Relaxed structures: amorphous SiO2/HfO2 with an oxide layer of 75% C and 25% Sc

Each slab has the added oxide between SiO2 below and HfO2 above. Learned potentials melted, quenched and relaxed it. DFT then relaxed only its middle, for up to 12 steps.

A slab (C6Hf24O111Sc2Si24), relaxed in r2SCAN:
167
Lattice="10.5 0 0 0 10.5 0 0 0 30" pbc="T T F"
O 4.682 3.587 5.291
O 3.889 1.062 5.375
O 7.399 4.626 5.403
O 5.248 6.187 5.369
O 4.439 8.883 5.465
O 2.062 2.992 5.728
O 0.279 1.008 5.808
Si 5.783 4.693 5.786
Si 3.622 2.554 6.014
O 9.86 3.636 5.979
O 9.553 6.292 6.137
O 8.658 9.953 6.064
Si 5.192 7.603 6.163
Si 4.602 10.347 6.173
O 6.201 0.14 6.34
Si 0.587 2.57 6.3
Si 8.778 4.847 6.303
O 6.732 8.081 6.44
O 0.325 8.695 6.575
Si 10.162 10.208 6.605
Si 7.301 9.563 6.843
Si 10.303 7.266 7.229
O 5.727 4.439 7.379
O 4.367 7.405 7.534
O 3.867 2.398 7.634
O 4.069 10.345 7.718
O 1.017 6.368 7.845
O 0.714 2.523 7.915
O 8.222 4.952 7.85
O 10.142 0.188 8.159
O 7.586 9.566 8.445
Si 6.739 4.906 8.537
O 9.318 7.638 8.473
Si 4.22 1.172 8.66
Si 10.347 1.604 8.927
Si 4.479 6.776 9.007
O 3.251 5.685 9.11
O 5.998 6.211 9.139
O 8.883 2.253 9.195
Si 1.689 6.111 9.288
O 5.664 1.271 9.384
Si 8.543 8.68 9.451
O 6.811 3.847 9.73
O 3.143 1.064 9.85
O 0.883 4.95 10.104
O 1.694 7.558 10.072
O 0.609 1.569 10.319
Si 8.043 3.025 10.343
O 4.264 7.725 10.307
O 9.512 9.607 10.413
O 7.719 7.831 10.569
Si 6.084 0.956 10.935
O 8.994 4.118 11.082
Si 2.884 8.03 11.11
O 6.38 9.902 11.103
O 7.339 1.92 11.318
Si 3.308 0.649 11.41
Si 0.01 4.588 11.43
O 2.988 9.573 11.529
O 4.769 1.178 11.883
Si 0.731 1.743 11.912
Si 7.07 8.634 11.852
Si 9.702 9.68 12.04
O 2.24 1.397 12.348
O 0.566 3.314 12.288
O 0.057 5.916 12.341
O 10.184 0.666 12.517
O 2.471 7.169 12.452
O 0.307 8.598 12.517
O 8.292 9.321 12.718
O 6.167 7.784 12.823
Si 0.906 7.167 12.929
O 6.908 5.199 14.085
C 7.916 4.64 14.273
O 6.385 2.199 14.369
O 8.893 4.053 14.448
O 0.873 6.964 14.575
O 9.095 7.082 14.578
Sc 6.101 7.418 14.761
C 5.436 2.105 15.025
O 1.033 2.016 15.129
C 10.119 6.831 15.202
C 1.264 3.126 15.318
O 4.517 8.313 15.359
O 1.51 4.254 15.498
O 4.474 2.012 15.678
O 6.955 8.785 15.911
O 10.248 6.448 16.398
O 3.782 5.566 16.578
O 5.97 6.074 16.61
Hf 5.156 9.406 16.833
Sc 1.729 6.122 16.901
O 2.975 10.264 16.956
O 9.836 0.417 17.132
O 6.588 0.483 17.136
C 4.887 5.639 17.149
O 2.019 8.221 17.113
Hf 8.246 9.79 17.139
C 2.149 9.4 17.461
O 5.296 8.073 18.284
O 8.24 8.115 18.322
O 1.338 5.199 18.441
O 5.047 5.304 18.419
O 1.502 9.891 18.503
O 8.145 5.218 18.617
O 8.211 2.428 18.683
O 4.748 10.446 18.747
Hf 6.848 6.626 18.799
Hf 3.015 1.113 18.903
O 1.404 2.27 18.865
Hf 9.915 1.335 18.979
O 8.194 0.005 19.084
Hf 6.462 1.341 19.149
O 4.442 2.501 19.053
Hf 8.315 3.997 20.145
Hf 1.082 4.197 20.123
Hf 4.871 4.152 20.221
Hf 4.956 9.009 20.215
O 10.26 7.913 20.26
O 3.163 8.081 20.272
Hf 8.58 8.916 20.287
O 10.009 2.84 20.357
O 6.73 7.974 20.431
Hf 1.4 8.934 20.394
O 6.514 2.903 20.454
O 10.202 -0.001 20.586
O 6.453 5.436 20.608
O 6.321 0.118 20.736
O 2.885 0.245 20.656
O 3.023 4.825 20.669
O 10.017 5.273 20.737
O 1.285 4.152 22.339
O 4.784 4.151 22.338
O 8.279 4.153 22.341
O 1.294 9.402 22.335
O 4.795 9.401 22.34
O 8.29 9.403 22.336
O 1.287 1.431 22.529
O 4.788 1.43 22.536
O 8.287 1.434 22.533
O 1.288 6.68 22.533
O 4.79 6.681 22.535
O 8.289 6.681 22.534
Hf 3.037 0.317 22.819
Hf 6.538 0.317 22.822
Hf 10.037 0.318 22.815
Hf 3.038 5.567 22.82
Hf 6.537 5.566 22.823
Hf 10.037 5.567 22.822
Hf 1.285 2.902 23.922
Hf 4.784 2.905 23.924
Hf 8.284 2.903 23.926
Hf 1.291 8.155 23.921
Hf 4.793 8.154 23.925
Hf 8.291 8.154 23.923
O 3.032 1.759 24.345
O 6.536 1.756 24.35
O 10.037 1.756 24.346
O 3.033 4.202 24.297
O 6.528 4.199 24.299
O 10.03 4.199 24.296
O 3.04 7.011 24.345
O 10.041 7.008 24.349
O 10.04 9.45 24.288
O 3.042 9.453 24.296
O 6.543 9.45 24.298
O 6.542 7.007 24.35

A slab (C6Hf24O111Sc2Si24), relaxed in r2SCAN:
167
Lattice="10.5 0 0 0 10.5 0 0 0 30" pbc="T T F"
O 6.951 3.549 5.229
O 6.337 0.711 5.299
O 4.456 2.57 5.6
O 8.089 6.135 5.555
O 9.718 8.455 5.612
Si 6.037 2.273 5.741
O 7.079 8.586 5.781
O 1.895 8.942 5.763
O 0.237 0.528 5.906
Si 8.378 7.651 6.147
O 2.039 2.406 6.237
Si 7.242 4.876 6.202
Si 0.393 9.435 6.205
Si 6.135 9.835 6.221
O 3.613 6.975 6.291
O 4.548 9.423 6.271
O 5.799 5.492 6.595
Si 3.227 8.515 6.619
O 9.952 2.892 6.727
Si 0.662 1.818 6.812
Si 3.451 2.865 6.856
O 3.433 4.455 7.138
Si 4.321 5.8 7.161
O 6.229 2.314 7.338
O 8.01 4.345 7.546
O 8.595 7.397 7.734
O 6.647 10.227 7.718
O 0.296 9.447 7.818
Si 8.977 3.139 8.01
O 2.76 8.645 8.193
Si 6.831 1.205 8.339
O 3.767 2.085 8.273
O 0.946 1.65 8.423
O 8.358 1.677 8.441
O 4.397 6.359 8.658
Si 1.286 8.733 8.88
O 0.512 7.299 9.057
Si 9.351 7.362 9.157
O 9.841 3.544 9.301
O 5.858 1.197 9.636
Si 4.314 1.726 9.75
Si 0.508 2.503 9.755
O 8.824 8.665 10.011
O 8.893 6.096 10.05
Si 4.519 6.115 10.248
O 3.222 0.701 10.324
O 1.619 9.223 10.388
O 1.57 3.496 10.469
O 10.444 1.369 10.732
O 3.04 5.696 10.73
O 4.354 2.909 10.827
O 5.644 5.067 10.786
O 4.992 7.53 10.849
Si 1.811 4.853 11.344
Si 2.597 10.128 11.339
O 0.545 5.834 11.51
Si 9.422 5.967 11.592
Si 8.448 8.791 11.591
Si 5.498 3.69 11.673
O 6.833 9.108 11.819
O 6.818 2.856 11.951
Si 5.29 8.563 12.023
O 3.939 9.498 12.063
Si 10.449 0.688 12.201
O 9.372 9.955 12.228
O 8.926 7.388 12.316
O 1.518 0.191 12.445
O 8.871 4.728 12.391
O 2.229 4.407 12.851
Sc 8.378 3.052 13.103
O 4.853 4.036 13.141
O 9.91 1.774 13.244
O 3.814 6.388 13.567
O 5.42 7.935 13.557
Si 3.533 4.728 13.738
C 4.859 6.925 14.215
O 7.932 3.577 15.085
O 8.698 5.663 15.134
O 3.229 4.305 15.246
O 1.466 2.122 15.27
O 5.292 6.518 15.27
C 0.586 1.389 15.526
C 8.149 4.66 15.691
O 10.253 0.655 15.837
Sc 9.347 7.426 15.768
O 0.714 8.403 15.952
O 6.529 0.142 16.088
O 1.487 6.36 16.11
C 1.43 7.556 16.549
O 7.692 7.927 16.547
Hf 1.848 4.244 16.648
O 10.453 3.872 16.771
O 7.823 4.74 16.97
C 6.21 10.21 17.107
O 2.632 0.333 17.512
O 2.631 2.594 17.746
O 9.629 6.693 17.711
O 1.985 7.853 17.71
Hf 7.572 6.758 18.071
O 5.833 9.806 18.148
C 2.572 1.421 18.178
Hf 9.233 3.355 18.27
O 2.1 5.235 18.399
O 10.459 1.871 18.68
O 7.684 2.039 18.666
Hf 0.601 6.61 19.048
O 5.748 6.659 18.971
Hf 2.28 9.556 19.286
O 0.383 8.628 19.437
O 2.459 1.195 19.479
O 10.48 4.622 19.532
O 7.837 4.949 19.469
O 7.831 8.269 19.537
O 3.911 8.812 19.925
O 4.208 4.234 20.033
Hf 2.352 4.601 20.275
Hf 5.832 8.399 20.335
Hf 5.926 5.009 20.367
Hf 0.395 1.465 20.535
Hf 7.567 1.48 20.481
O 9.192 0.204 20.639
O 9.65 6.706 20.72
O 9.214 2.797 20.819
Hf 9.423 8.721 20.767
O 1.782 6.396 20.872
Hf 9.144 4.804 21.046
O 6.705 3.252 21.149
O 1.36 10.191 21.077
O 6.591 10.18 21.054
O 1.471 3.081 21.181
O 6.523 6.709 21.27
O 0.06 1.42 22.745
O 0.06 4.92 22.746
O 0.061 8.419 22.747
O 5.309 1.42 22.752
O 5.31 4.92 22.752
O 5.311 8.419 22.752
O 2.588 1.415 22.947
O 7.836 1.415 22.947
O 2.588 4.915 22.945
O 7.837 4.916 22.947
O 2.589 8.415 22.944
O 7.838 8.414 22.948
Hf 1.475 3.165 23.23
Hf 6.724 3.165 23.236
Hf 1.475 6.665 23.23
Hf 6.724 6.665 23.236
Hf 1.476 10.165 23.231
Hf 6.725 10.164 23.236
Hf 4.061 1.413 24.337
Hf 9.313 1.414 24.331
Hf 4.06 4.914 24.336
Hf 9.312 4.915 24.332
Hf 4.06 8.413 24.335
Hf 9.313 8.413 24.334
O 0.107 3.166 24.702
O 5.356 3.167 24.71
O 0.108 6.668 24.704
O 5.356 6.668 24.71
O 0.107 10.168 24.703
O 5.356 10.167 24.708
O 2.915 3.166 24.758
O 8.167 3.165 24.758
O 2.915 6.664 24.757
O 8.167 6.664 24.76
O 2.916 10.164 24.758
O 8.168 10.164 24.759

A slab (C6Hf24O111Sc2Si24), relaxed in r2SCAN:
167
Lattice="10.5 0 0 0 10.5 0 0 0 30" pbc="T T F"
O 7.549 8.555 5.219
O 9.002 6.321 5.401
O 10.416 8.448 5.356
O 5.518 10.246 5.564
O 6.22 2.295 5.751
Si 8.935 7.883 5.76
O 3.552 1.296 5.861
O 8.865 1.651 5.944
O 2.024 6.709 6.013
O 2.268 9.375 5.972
O 0.997 1.225 6.089
Si 5.123 1.172 6.241
O 8.237 4.099 6.21
O 0.493 4.634 6.159
Si 1.264 8.144 6.26
Si 6.49 9.203 6.298
Si 9.44 5.14 6.429
Si 2.34 0.419 6.495
Si 7.66 2.62 6.463
Si 10.136 1.412 6.914
Si 1.809 5.321 6.879
O 3.163 4.462 7.182
O 5.609 8.139 7.154
O 7.305 10.165 7.346
O 8.773 8.165 7.369
O 9.89 0.076 7.792
O 0.75 8.021 7.809
O 5.156 1.197 7.879
O 10.246 2.674 7.943
O 9.471 5.821 7.906
O 2.434 0.303 8.105
O 7.465 2.416 8.067
Si 8.641 9.618 8.071
O 1.423 5.681 8.432
O 5.323 3.706 8.579
Si 4.047 4.688 8.574
O 4.529 6.225 8.585
Si 0.167 6.698 8.605
Si 5.025 7.752 8.63
Si 6.013 2.256 8.776
O 3.753 8.69 9.046
Si 2.836 9.985 9.43
Si 10.305 2.837 9.535
O 8.428 9.435 9.642
O 6.252 7.847 9.702
O 1.34 2.552 10.006
O 3.301 4.331 9.966
O 10.322 7.137 10.087
O 9.931 4.294 10.175
O 6.184 1.763 10.298
O 9.301 1.795 10.256
O 1.471 9.694 10.29
O 3.741 0.422 10.39
Si 7.335 8.676 10.57
Si 2.333 3.476 10.914
O 7.017 4.675 11.426
O 6.518 9.789 11.375
Si 6.384 0.869 11.646
Si 9.817 7.367 11.602
O 8.241 7.784 11.578
O 1.441 4.467 11.836
Si 10.32 4.479 11.763
Si 1.003 9.912 11.848
Si 3.542 0.923 11.922
Si 9.274 1.688 11.879
O 3.106 2.479 11.911
O 10.357 0.523 12.201
O 9.838 5.911 12.348
O 0.303 8.483 12.274
O 7.757 1.37 12.364
O 9.71 3.149 12.504
C 6.678 4.978 12.495
O 5.04 0.953 12.576
O 2.388 10.453 12.577
O 6.338 5.273 13.565
O 8.739 9.709 14.666
C 9.854 9.917 14.956
O 4.11 8.81 15.059
O 0.479 10.092 15.162
O 0.432 6.924 15.393
C 5.05 9.403 15.35
O 5.993 10.077 15.53
C 10.058 6.23 15.684
O 6.715 2.285 15.813
O 9.198 5.469 15.921
C 6.713 3.37 16.197
O 3.73 3.545 16.19
C 3.709 2.406 16.407
O 3.748 1.251 16.533
O 6.67 4.496 16.499
O 8.523 7.968 17.015
O 8.841 0.633 17.136
Hf 7.562 9.68 17.323
Sc 7.164 6.547 17.363
O 5.843 8.016 17.364
O 8.482 2.81 18.823
O 8.454 6.035 18.837
O 3.373 6.095 18.797
O 0.562 9.726 18.828
O 3.562 9.653 18.818
O 6.185 10.219 18.765
O 0.483 2.692 18.876
O 3.266 2.657 18.891
O 5.731 2.713 18.878
O 5.894 5.958 18.92
O 0.488 6.058 18.878
Hf 9.676 0.963 19.009
Hf 4.494 7.818 19.053
O 8.578 9.558 19.057
Sc 9.73 7.85 19.205
Hf 4.468 0.948 19.282
Hf 4.391 4.364 19.35
Hf 9.707 4.381 19.322
Hf 1.837 9.642 20.315
Hf 1.802 2.603 20.418
Hf 7.119 2.677 20.372
Hf 1.834 6.184 20.356
O 8.22 0.974 20.525
O 2.916 7.891 20.454
O 2.932 0.874 20.603
Hf 7.154 6.126 20.551
Hf 7.196 9.698 20.561
O 2.879 4.41 20.662
O 8.196 4.402 20.737
O 8.151 7.844 20.655
O 5.661 8 20.703
O 0.449 0.927 20.814
O 0.466 7.895 20.826
O 5.696 0.928 20.893
O 0.433 4.375 20.883
O 5.672 4.392 20.896
O 3.997 2.666 22.497
O 9.25 2.67 22.487
O 3.999 6.163 22.496
O 9.25 6.162 22.487
O 4.003 9.663 22.495
O 9.253 9.662 22.487
O 1.277 2.658 22.689
O 6.524 2.662 22.692
O 1.278 6.158 22.691
O 6.526 6.161 22.692
O 1.28 9.659 22.686
O 6.527 9.661 22.688
Hf 0.168 0.907 22.971
Hf 5.415 0.91 22.98
Hf 0.164 4.408 22.974
Hf 5.412 4.412 22.982
Hf 0.167 7.907 22.971
Hf 5.415 7.911 22.98
Hf 2.748 2.657 24.081
Hf 8.002 2.661 24.074
Hf 2.749 6.157 24.081
Hf 8.003 6.159 24.075
Hf 2.75 9.657 24.078
Hf 8.004 9.659 24.072
O 9.297 0.913 24.441
O 9.296 4.413 24.448
O 9.297 7.91 24.443
O 1.603 0.906 24.502
O 4.045 0.911 24.452
O 6.858 0.91 24.502
O 1.602 4.406 24.504
O 4.043 4.412 24.455
O 6.855 4.411 24.505
O 1.603 7.909 24.502
O 4.045 7.91 24.452
O 6.857 7.912 24.503

A slab (C6Hf24O111Sc2Si24), relaxed in r2SCAN:
167
Lattice="10.5 0 0 0 10.5 0 0 0 30" pbc="T T F"
O 5.884 4.93 5.245
O 6.747 2.186 5.331
O 7.482 9.965 5.397
O 4.007 6.961 5.529
O 6.456 7.503 5.543
O 4.28 2.982 5.694
O 2.08 8.963 5.737
O 2.395 1.121 5.813
Si 5.82 3.424 5.901
O 1.711 3.65 5.897
O 1.597 6.34 5.867
Si 5.43 6.338 5.972
Si 7.099 0.85 6.197
Si 2.645 7.499 6.219
Si 7.484 8.54 6.209
Si 2.865 2.581 6.334
O 9.919 5.189 6.316
O 8.898 7.745 6.255
Si 1.023 4.974 6.508
Si 1.762 10.338 6.568
O 0.201 0.15 6.897
O 5.765 0.5 7.097
Si 9.241 6.435 7.146
O 8.332 1.097 7.217
O 6.34 3.605 7.441
O 5.428 6.012 7.588
O 7.943 5.783 7.837
O 2.886 7.628 7.823
O 7.07 8.876 7.757
O 3.097 2.569 7.933
Si 9.657 0.679 8.027
O 2.472 10.2 8.011
O 1.308 4.886 8.11
Si 6.574 5.019 8.224
O 10.321 6.966 8.267
Si 6.027 9.979 8.348
Si 3.154 8.936 8.745
O 10.076 2.051 8.822
O 4.735 9.194 8.875
Si 0.569 5.844 9.181
O 9.518 10.049 9.215
O 6.669 0.316 9.549
Si 3.094 2.565 9.521
O 6.579 4.76 9.807
O 9.819 5.155 9.948
O 3.595 1.137 10.133
O 1.644 2.946 10.12
O 4.008 3.715 10.204
O 2.479 8.75 10.169
Si 0.208 2.288 10.307
O 1.654 6.208 10.304
O 8.042 7.678 10.79
Si 9.756 10.167 10.839
O 0.32 0.872 11.033
Si 6.881 0.816 11.064
O 7.063 2.436 11.066
C 6.926 7.545 11.097
Si 6.8 4.034 11.249
O 9.919 3.126 11.436
O 5.813 7.422 11.401
O 8.292 0.064 11.519
Si 9.636 4.712 11.489
O 0.225 9.033 11.533
Si 3.893 0.847 11.724
Si 1.891 8.949 11.654
Si 3.977 3.839 11.84
O 5.491 0.443 11.871
O 8.079 4.805 11.939
Si 1.741 6.044 11.921
O 5.503 4.274 12.198
O 2.834 10.191 12.242
O 2.886 4.95 12.32
O 3.665 2.327 12.43
O 0.248 5.502 12.391
O 2.096 7.537 12.474
O 8.077 2.146 13.847
C 9.128 2.095 14.311
O 6.74 5.973 14.414
O 10.203 2.062 14.781
C 7.632 6.4 15.01
O 8.566 9.863 15.107
O 1.698 9.562 15.307
O 8.529 6.86 15.605
O 4.767 0.148 15.865
O 0.825 7.58 15.909
C 1.569 8.599 16.094
O 9.7 4.459 16.233
C 8.815 9.492 16.177
C 5.097 1.264 16.429
O 6.319 1.625 16.558
Sc 2.876 0.297 16.735
O 4.131 1.968 16.905
Hf 10.462 6.052 17.072
O 8.911 1.354 17.222
O 1.41 1.563 17.226
Hf 10.23 2.776 17.169
O 2.276 8.69 17.22
O 9.065 9.043 17.22
O 1.483 4.859 17.434
Hf 7.322 1.665 18.376
O 9.094 6.14 18.555
O 8.627 3.411 18.656
O 6.285 0.027 18.879
O 6.204 6.514 18.866
O 3.212 0.028 19.027
O 6.131 3.337 18.964
O 1.009 6.843 18.986
O 0.515 3.12 19.073
O 0.548 10.165 19.112
Hf 7.411 5.009 19.245
Sc 1.72 1.42 19.289
Hf 1.975 4.703 19.35
Hf 1.929 8.671 19.305
O 3.008 2.93 19.767
O 3.719 5.341 20.02
O 3.716 8.283 20.037
O 8.569 1.332 20.221
Hf 5 10.145 20.251
Hf 9.912 6.746 20.44
Hf 5.078 6.83 20.428
O 8.836 8.404 20.397
Hf 4.807 3.369 20.477
Hf 9.662 3.101 20.557
Hf 9.701 10.147 20.578
O 8.703 4.983 20.803
O 0.761 4.962 20.941
O 0.582 1.496 21.038
O 5.506 1.52 20.967
O 6.078 4.983 20.999
O 0.825 8.457 21.018
O 6.022 8.567 21.026
O 4.767 3.243 22.635
O 10.016 3.243 22.641
O 4.769 6.743 22.628
O 10.018 6.742 22.63
O 4.771 10.253 22.633
O 10.02 10.256 22.631
O 2.041 3.242 22.835
O 7.292 3.247 22.838
O 2.04 6.74 22.819
O 7.291 6.748 22.826
O 2.044 10.246 22.821
O 7.294 10.25 22.829
Hf 0.924 1.493 23.12
Hf 6.176 1.497 23.122
Hf 0.924 4.991 23.12
Hf 6.176 4.996 23.117
Hf 0.928 8.494 23.108
Hf 6.179 8.498 23.116
Hf 3.512 3.241 24.217
Hf 8.76 3.246 24.224
Hf 3.509 6.741 24.207
Hf 8.76 6.746 24.213
Hf 3.51 10.243 24.212
Hf 8.764 10.247 24.215
O 2.361 1.489 24.646
O 4.8 1.495 24.592
O 10.052 1.493 24.594
O 2.362 4.996 24.643
O 4.8 4.995 24.584
O 7.611 5.001 24.645
O 10.051 4.998 24.591
O 2.361 8.491 24.633
O 4.8 8.494 24.579
O 7.613 8.497 24.644
O 10.052 8.498 24.575
O 7.612 1.496 24.651

A slab (C6Hf24O111Sc2Si24), relaxed in r2SCAN:
167
Lattice="10.5 0 0 0 10.5 0 0 0 30" pbc="T T F"
O 0.84 8.941 5.233
O 9.098 7.178 5.475
O 3.725 9.862 5.496
O 5.346 7.885 5.552
O 8.989 4.465 5.737
O 6.382 10.398 5.687
O 1.665 0.791 5.8
O 8.192 1.866 5.892
O 4.191 5.452 5.928
Si 2.143 9.735 5.937
O 2.261 3.598 5.964
O 6.791 5.821 5.953
Si 9.937 8.491 6.012
Si 5.168 9.394 6.12
O 8.937 9.77 6.101
Si 8.383 5.905 6.222
Si 7.77 0.373 6.401
Si 5.375 6.476 6.351
Si 1.586 2.216 6.562
Si 9.028 3.075 6.589
O 0.037 2.566 6.768
Si 2.922 4.879 6.756
O 1.899 6.135 6.995
O 2.336 8.826 7.298
O 10.449 7.977 7.466
O 5.347 9.317 7.748
O 8.534 5.994 7.847
Si 1.474 7.513 7.775
O 2.355 1.893 7.948
O 5.153 6.781 7.948
O 7.542 0.557 7.996
O 8.458 3.424 8.087
O 3.437 4.273 8.187
Si 5.214 8.133 8.863
Si 2.932 2.97 9.002
Si 8.52 4.809 8.957
O 1.633 7.212 9.339
Si 7.929 0.809 9.518
O 9.543 0.87 9.661
O 3.931 8.611 9.721
O 9.874 4.939 9.841
O 4.048 2.245 9.918
O 1.71 3.406 9.954
O 7.299 4.899 10.022
O 6.316 7.807 10.022
O 7.188 2.034 10.3
O 0.758 9.475 10.257
O 7.495 10.047 10.441
Si 1.181 7.959 10.7
Si 10.443 0.241 10.863
Si 3.67 9.035 11.262
O 3.381 0.115 11.379
Si 3.847 1.662 11.432
Si 10.157 5.402 11.38
O 0.175 6.934 11.425
O 0.645 1.536 11.503
Si 1.381 2.978 11.479
Si 7.288 5.015 11.655
Si 6.245 7.75 11.661
O 2.386 8.191 11.753
Si 6.762 2.07 11.885
Si 7.994 9.973 11.996
O 9.599 10.014 12.047
O 0.611 4.272 12.072
O 6.252 6.185 12.086
O 5.233 1.714 12.198
O 2.795 2.633 12.201
O 8.756 5.435 12.166
O 4.915 8.534 12.155
O 6.955 3.598 12.354
O 7.438 8.531 12.454
O 7.544 0.882 12.687
O 0.334 6.283 14.418
O 2.509 10.239 14.402
O 0.197 2.585 14.456
C 2.771 9.17 14.757
O 3.026 8.1 15.102
O 3.807 2.625 15.378
C 0.151 3.206 15.423
O 7.911 4.208 15.437
C 0.319 6.945 15.364
O 7.095 2.143 15.641
O 8.088 7.455 15.624
O 7.067 9.441 15.717
C 4.216 1.645 15.821
C 7.081 3.372 15.932
C 7.069 8.175 15.923
O 4.625 0.631 16.254
O 0.317 7.624 16.313
O 0.151 3.913 16.358
O 6.068 7.542 16.453
O 9.813 0.844 16.581
Sc 7.474 5.788 16.733
Hf 7.959 0.494 16.772
O 6.216 3.907 16.783
O 8.956 5.68 18.086
O 6.836 1.471 18.208
O 8.818 9.681 18.167
O 3.89 5.886 18.32
O 4.16 2.362 18.449
O 9.153 2.458 18.446
O 3.823 9.334 18.372
O 1.202 2.383 18.454
O 1.027 5.836 18.481
O 6.394 5.918 18.466
O 6.304 9.317 18.506
O 0.977 9.378 18.473
Hf 10.381 0.657 18.619
Hf 4.996 4.212 18.688
Sc 10.438 7.599 18.661
Hf 5.038 7.654 18.741
Hf 5.046 0.484 18.799
Hf 10.369 4.082 18.771
Hf 7.794 2.27 19.93
Hf 2.451 5.892 19.919
Hf 7.801 5.878 19.949
O 8.864 7.618 19.934
Hf 2.409 9.354 19.926
Hf 7.739 9.378 19.927
Hf 2.542 2.343 19.954
O 3.615 0.58 20.218
O 8.942 0.591 20.203
O 6.34 3.95 20.194
O 3.602 4.155 20.154
O 8.909 4.18 20.221
O 3.614 7.603 20.179
O 1.135 0.629 20.378
O 6.323 0.599 20.443
O 1.104 4.084 20.406
O 1.101 7.602 20.377
O 6.331 7.577 20.389
O 2.243 2.339 22.061
O 7.492 2.35 22.052
O 2.245 5.845 22.059
O 7.495 5.836 22.052
O 2.241 9.341 22.06
O 7.489 9.338 22.052
O 4.965 2.343 22.247
O 10.217 2.343 22.247
O 4.968 5.842 22.245
O 4.964 9.343 22.248
O 10.215 9.343 22.246
O 10.22 5.844 22.252
Hf 0.835 0.592 22.543
Hf 6.081 0.593 22.535
Hf 0.837 4.093 22.543
Hf 6.088 4.092 22.538
Hf 0.836 7.594 22.545
Hf 6.084 7.593 22.535
Hf 3.503 2.341 23.643
Hf 8.75 2.342 23.636
Hf 3.505 5.841 23.641
Hf 8.749 5.84 23.638
Hf 3.499 9.341 23.643
Hf 8.748 9.341 23.636
O 2.208 0.591 24.014
O 7.458 0.594 24
O 2.214 4.094 24.013
O 7.461 4.094 24.013
O 2.211 7.594 24.016
O 7.459 7.59 24.004
O 4.651 0.592 24.067
O 9.898 0.592 24.064
O 4.655 4.091 24.065
O 9.902 4.09 24.067
O 4.654 7.591 24.064
O 9.9 7.593 24.068
